Relaxed structures: P-3m1 MgBr2(0001) on F-43m GaAs(111)B

4 cells of MgBr2(0001) on 4 of GaAs(111)B, with [1-210] along [10-1]; the film is strained by +4.5% and +4.5% in the plane and −2.9% along its normal. The learned potential PET-MAD placed the film on the substrate, for up to three pairs of terminations. DFT then relaxed up to 6 Å on each side of the interface, with the rest of the substrate held and the rest of the film rigid, and the same atoms of each slab alone.

The interface (28 As, 24 Br, 28 Ga and 12 Mg atoms), relaxed in r2SCAN+rVV10:
92
Lattice="7.9899 0 0 -3.9949 6.9194 0 0 0 51.84" pbc="T T F"
Ga 3.992 2.481 6.584
Ga -2.154 5.673 6.585
Ga 2.153 5.671 6.58
As -0.003 0.291 6.668
As -1.746 3.308 6.667
As 1.741 3.31 6.665
As 0 6.915 6.728
Ga 0.002 0.004 9.149
Ga -1.991 3.454 9.149
Ga 1.993 3.455 9.147
Ga 0.003 6.918 9.224
As 1.993 1.155 10.014
As 6.001 1.155 10.015
As 0.002 4.604 10.014
As 3.996 4.611 10.004
Ga 1.998 1.153 12.451
Ga 5.992 1.153 12.451
Ga 0 4.613 12.451
Ga 3.995 4.613 12.451
As 0 2.307 13.266
As 3.995 2.307 13.266
As -1.998 5.766 13.266
As 1.998 5.766 13.266
Ga 0 2.307 15.713
Ga 3.995 2.307 15.713
Ga -1.998 5.766 15.713
Ga 1.998 5.766 15.713
As 0 0 16.528
As 3.995 0 16.528
As -1.997 3.46 16.528
As 1.997 3.46 16.528
Ga 0 0 18.974
Ga 3.995 0 18.974
Ga -1.997 3.46 18.974
Ga 1.997 3.46 18.974
As 1.998 1.153 19.79
As 5.992 1.153 19.79
As 0 4.613 19.79
As 3.995 4.613 19.79
Ga 1.998 1.153 22.236
Ga 5.992 1.153 22.236
Ga 0 4.613 22.236
Ga 3.995 4.613 22.236
As -0.008 2.311 22.989
As 4 2.311 22.996
As -1.999 5.759 22.996
As 1.993 5.769 23.219
Ga -0.146 2.389 25.403
Ga 4.133 2.394 25.411
Ga -2.006 5.6 25.411
Ga 1.972 5.779 25.823
As 0.099 0.06 26.284
As 3.854 0.079 26.296
As 1.993 3.341 26.285
As 5.992 3.458 26.573
Ga 1.961 1.171 27.479
Br 5.982 1.108 30.137
Br 0.017 4.614 30.139
Br 3.958 4.614 30.138
Br 1.988 1.139 30.255
Mg 5.981 3.445 31.518
Mg 1.988 3.509 31.627
Mg 0.045 6.874 31.626
Mg 3.929 6.873 31.626
Br -0.023 2.299 33.017
Br 3.995 2.299 33.019
Br -2.008 5.74 33.017
Br 1.986 5.753 33.104
Br 1.98 3.446 36.273
Br 5.975 3.446 36.273
Br -0.018 6.906 36.273
Br 3.977 6.906 36.273
Mg -0.018 2.293 37.708
Mg 3.977 2.293 37.708
Mg -2.015 5.753 37.708
Mg 1.98 5.753 37.708
Br 1.979 1.14 39.144
Br 5.974 1.14 39.144
Br -0.018 4.599 39.144
Br 3.977 4.599 39.144
Br 1.978 3.439 42.382
Br 5.973 3.439 42.382
Br -0.019 6.898 42.382
Br 3.976 6.898 42.382
Mg -0.02 2.282 43.817
Mg 3.975 2.282 43.817
Mg -2.017 5.742 43.817
Mg 1.978 5.742 43.817
Br 1.978 1.133 45.261
Br 5.973 1.133 45.261
Br -0.02 4.592 45.261
Br 3.975 4.592 45.261

The strained slab of P-3m1 MgBr2(0001) alone (24 Br and 12 Mg atoms), relaxed in r2SCAN+rVV10:
36
Lattice="7.9899 0 0 -3.9949 6.9194 0 0 0 28.8" pbc="T T F"
Br 1.956 1.132 6.826
Br 5.955 1.133 6.825
Br -0.038 4.593 6.826
Br 3.958 4.592 6.828
Mg 1.957 3.441 8.274
Mg 5.953 3.438 8.273
Mg -0.041 6.902 8.274
Mg 3.955 6.901 8.274
Br -0.033 2.285 9.708
Br 3.955 2.287 9.709
Br -2.033 5.747 9.707
Br 1.958 5.743 9.709
Br 1.965 3.443 12.986
Br 5.96 3.443 12.986
Br -0.032 6.903 12.986
Br 3.963 6.903 12.986
Mg -0.032 2.29 14.422
Mg 3.963 2.29 14.422
Mg -2.029 5.75 14.422
Mg 1.966 5.75 14.422
Br 1.965 1.137 15.858
Br 5.96 1.137 15.858
Br -0.032 4.596 15.858
Br 3.963 4.596 15.858
Br 1.964 3.436 19.096
Br 5.959 3.436 19.096
Br -0.033 6.895 19.096
Br 3.962 6.895 19.096
Mg -0.034 2.279 20.531
Mg 3.961 2.279 20.531
Mg -2.031 5.739 20.531
Mg 1.964 5.739 20.531
Br 1.963 1.13 21.975
Br 5.958 1.13 21.975
Br -0.034 4.59 21.975
Br 3.961 4.59 21.975

The interface (28 As, 24 Br, 28 Ga and 12 Mg atoms), relaxed in r2SCAN+rVV10:
92
Lattice="7.9899 0 0 -3.9949 6.9194 0 0 0 53.76" pbc="T T F"
As -2.003 5.761 6.507
Ga -2.003 3.704 8.065
Ga -3.782 6.794 8.074
Ga -0.223 6.79 8.076
As 5.984 1.148 8.594
Ga 1.994 3.463 8.949
As 1.994 1.129 9.213
As -0.03 4.619 9.214
As 4.017 4.624 9.217
Ga 5.992 1.155 11.311
Ga 1.997 1.166 11.635
Ga 0.011 4.606 11.635
Ga 3.985 4.607 11.638
As 0 2.307 12.369
As 3.995 2.307 12.369
As -1.998 5.766 12.369
As 1.998 5.766 12.369
Ga 0 2.307 14.816
Ga 3.995 2.307 14.816
Ga -1.998 5.766 14.816
Ga 1.998 5.766 14.816
As 0 0 15.631
As 3.995 0 15.631
As -1.997 3.46 15.631
As 1.997 3.46 15.631
Ga 0 0 18.078
Ga 3.995 0 18.078
Ga -1.997 3.46 18.078
Ga 1.997 3.46 18.078
As 1.998 1.153 18.893
As 5.992 1.153 18.893
As 0 4.613 18.893
As 3.995 4.613 18.893
Ga 1.998 1.153 21.339
Ga 5.992 1.153 21.339
Ga 0 4.613 21.339
Ga 3.995 4.613 21.339
As 0 2.307 22.155
As 3.995 2.307 22.155
As -1.998 5.766 22.155
As 1.998 5.766 22.155
Ga -0.008 2.286 24.599
Ga 3.986 2.31 24.628
Ga -2.019 5.778 24.601
Ga 2.01 5.781 24.599
As 7.985 0.001 25.387
As -1.971 3.48 25.432
As 1.952 3.485 25.426
As -0.005 6.884 25.432
Ga 7.984 0.001 27.814
Ga 3.984 0.521 27.82
Ga 2.435 3.204 27.81
Ga 5.533 3.203 27.82
As 1.918 1.127 28.894
As 6.055 1.114 28.895
As 3.975 4.69 28.892
Br -0.011 2.304 32.143
Br 3.984 2.293 32.142
Br -1.998 5.747 32.139
Br 1.976 5.746 32.142
Mg 1.991 1.143 33.573
Mg 5.976 1.142 33.574
Mg -0.011 4.598 33.604
Mg 3.983 4.593 33.573
Br 1.989 3.444 35.028
Br 5.977 3.445 35.026
Br -0.013 6.908 35.026
Br 3.983 6.905 35.006
Br -0.01 2.285 38.239
Br 3.985 2.285 38.239
Br -2.008 5.745 38.239
Br 1.987 5.745 38.239
Mg 1.987 1.132 39.674
Mg 5.982 1.132 39.674
Mg -0.01 4.592 39.674
Mg 3.985 4.592 39.674
Br 1.987 3.438 41.11
Br 5.982 3.438 41.11
Br -0.011 6.898 41.11
Br 3.984 6.898 41.11
Br -0.012 2.277 44.348
Br 3.983 2.277 44.348
Br -2.009 5.737 44.348
Br 1.986 5.737 44.348
Mg 1.985 1.121 45.783
Mg 5.98 1.121 45.783
Mg -0.012 4.581 45.783
Mg 3.983 4.581 45.783
Br 1.985 3.431 47.227
Br 5.98 3.431 47.227
Br -0.012 6.891 47.227
Br 3.983 6.891 47.227
